Relaxed crystal structures

K2Cu(SO4)Cl2 (Pnma), relaxed in r2SCAN:
{"group": "Pnma", "cell": {"a": 7.741, "b": 6.074, "c": 16.37}, "sites": [["K", "4c", 0.1172, 0.25, 0.2138], ["K", "4c", 0.1186, 0.25, 0.5949], ["Cu", "4c", 0.1199, 0.25, 0.9606], ["S", "4c", 0.1294, 0.25, 0.8017], ["Cl", "4c", 0.3389, 0.25, 0.0509], ["Cl", "4c", 0.3982, 0.25, 0.4522], ["O", "4c", 0.2757, 0.25, 0.8626], ["O", "4c", 0.4734, 0.25, 0.6425], ["O", "8d", 0.1326, 0.0516, 0.7511]]}

CuCr2S3Cl (R-3m), relaxed in r2SCAN:
{"group": "R-3m", "cell": {"a": 7.064, "c": 17.411}, "sites": [["Cu", "6c", 0, 0, 0.0936], ["Cr", "3b", 0, 0, 0.5], ["Cr", "9e", 0.5, 0, 0], ["S", "18h", 0.1799, 0.8201, 0.079], ["Cl", "6c", 0, 0, 0.2562]]}

CuCr2Se3Cl (R-3m), relaxed in r2SCAN:
{"group": "R-3m", "cell": {"a": 7.387, "c": 18.38}, "sites": [["Cu", "6c", 0, 0, 0.0965], ["Cr", "3b", 0, 0, 0.5], ["Cr", "9e", 0.5, 0, 0], ["Se", "18h", 0.1792, 0.8208, 0.0803], ["Cl", "6c", 0, 0, 0.2644]]}

CuCr2Te2SeCl (Ima2), relaxed in r2SCAN:
{"group": "Ima2", "cell": {"a": 7.719, "b": 10.509, "c": 8.157}, "sites": [["Cu", "4b", 0.25, 0.8791, 0.195], ["Cr", "4b", 0.25, 0.2536, 0.0255], ["Cr", "4a", 0, 0, 0.7744], ["Cl", "4b", 0.25, 0.011, 0.5676], ["Se", "4b", 0.25, 0.0175, 0.9761], ["Te", "8c", 0.5143, 0.7603, 0.2733]]}

CuCr2Se3Cl (P41), relaxed in r2SCAN:
{"group": "P4_1", "cell": {"a": 7.352, "c": 10.425}, "sites": [["Cu", "4a", 0.7468, 0.7295, 0.113], ["Cr", "4a", 0.2507, 0.9988, 0.001], ["Cr", "4a", 0.2507, 0.5015, -0.0012], ["Cl", "4a", 0.7527, 0.0118, 0.2558], ["Se", "4a", 0.7513, 0.4839, 0.2572], ["Se", "4a", 0.0136, 0.751, 0.9892], ["Se", "4a", 0.4793, 0.7515, 0.9909]]}

CuCr2Se3Cl (P41), relaxed in r2SCANh:
{"group": "P4_1", "cell": {"a": 7.366, "c": 10.448}, "sites": [["Cu", "4a", 0.7468, 0.7256, 0.113], ["Cr", "4a", 0.2511, 0.9986, 0.0034], ["Cr", "4a", 0.2509, 0.5012, 0.0007], ["Cl", "4a", 0.7534, 0.0134, 0.2588], ["Se", "4a", 0.7517, 0.4831, 0.2595], ["Se", "4a", 0.0145, 0.7506, 0.9908], ["Se", "4a", 0.4786, 0.7512, 0.9924]]}

CuCr2TeSe2Cl (P41), relaxed in r2SCAN:
{"group": "P4_1", "cell": {"a": 7.489, "c": 10.743}, "sites": [["Cu", "4a", 0.7412, 0.7493, 0.103], ["Cr", "4a", 0.2427, 0.9917, 0.0029], ["Cr", "4a", 0.2432, 0.5039, 0.0075], ["Cl", "4a", 0.7563, 0.0169, 0.2616], ["Te", "4a", 0.754, 0.4967, 0.2571], ["Se", "4a", 0.0073, 0.7512, 0.9866], ["Se", "4a", 0.4701, 0.7513, 0.9928]]}

CuCr2TeSe2Cl (P41), relaxed in r2SCAN:
{"group": "P4_1", "cell": {"a": 7.534, "c": 10.621}, "sites": [["Cu", "4a", 0.7723, 0.72, 0.119], ["Cr", "4a", 0.2425, 0.0062, 0.0022], ["Cr", "4a", 0.2443, 0.4986, -0.0087], ["Cl", "4a", 0.7566, 0.0051, 0.2585], ["Se", "4a", 0.7519, 0.4728, 0.2539], ["Se", "4a", 0.0217, 0.7524, 0.9874], ["Te", "4a", 0.4903, 0.7544, 0.9946]]}

Cu2Cr4TeSe5Cl2 (P21), relaxed in r2SCAN:
{"group": "P2_1", "cell": {"a": 7.412, "b": 10.591, "c": 7.448, "beta": 90.16}, "sites": [["Cu", "2a", 0.7589, 0.104, 0.7464], ["Cu", "2a", 0.742, 0.363, 0.287], ["Cr", "2a", 0.9978, 0.0049, 0.2505], ["Cr", "2a", 0.2434, 0.2547, 0.0082], ["Cr", "2a", 0.4996, 0.0093, 0.251], ["Cr", "2a", 0.243, 0.2517, 0.4953], ["Cl", "2a", 0.0148, 0.258, 0.754], ["Cl", "2a", 0.7561, 0.5149, 0.9823], ["Te", "2a", 0.4986, 0.2557, 0.7533], ["Se", "2a", 0.7529, 0.5132, 0.5187], ["Se", "2a", 0.7521, 0.9896, 0.017], ["Se", "2a", 0.0045, 0.2414, 0.2507], ["Se", "2a", 0.7534, 0.9904, 0.4759], ["Se", "2a", 0.4733, 0.2478, 0.2515]]}

CuCr2Se2SCl (P41), relaxed in r2SCAN:
{"group": "P4_1", "cell": {"a": 7.242, "c": 10.313}, "sites": [["Cu", "4a", 0.7251, 0.7291, 0.109], ["Cr", "4a", 0.2556, 0.9924, 0.0056], ["Cr", "4a", 0.2545, 0.5016, 0.0083], ["Cl", "4a", 0.7535, 0.0158, 0.2608], ["Se", "4a", 0.7527, 0.4912, 0.2636], ["Se", "4a", 0.0078, 0.7483, 0.9957], ["S", "4a", 0.4707, 0.748, 0.9926]]}

CuCr2TeS2Cl (P41), relaxed in r2SCAN:
{"group": "P4_1", "cell": {"a": 7.281, "c": 10.603}, "sites": [["Cu", "4a", 0.7385, 0.7284, 0.092], ["Cr", "4a", 0.2432, 0.9826, 0.0257], ["Cr", "4a", 0.243, 0.5036, 0.0277], ["Cl", "4a", 0.761, 0.0177, 0.2853], ["Te", "4a", 0.7585, 0.5049, 0.274], ["S", "4a", 0.0092, 0.7461, 1.0005], ["S", "4a", 0.4639, 0.7457, 1.006]]}

CuCr2Se2SCl (P3m1), relaxed in r2SCAN:
{"group": "P3m1", "cell": {"a": 3.606, "c": 12.26}, "sites": [["Se", "1b", "1/3", "2/3", 0], ["Cr", "1a", 0, 0, 0.1109], ["S", "1c", "2/3", "1/3", 0.2321], ["Cu", "1b", "1/3", "2/3", 0.3104], ["Se", "1b", "1/3", "2/3", 0.5033], ["Cr", "1c", "2/3", "1/3", 0.6151], ["Cl", "1a", 0, 0, 0.7278]]}
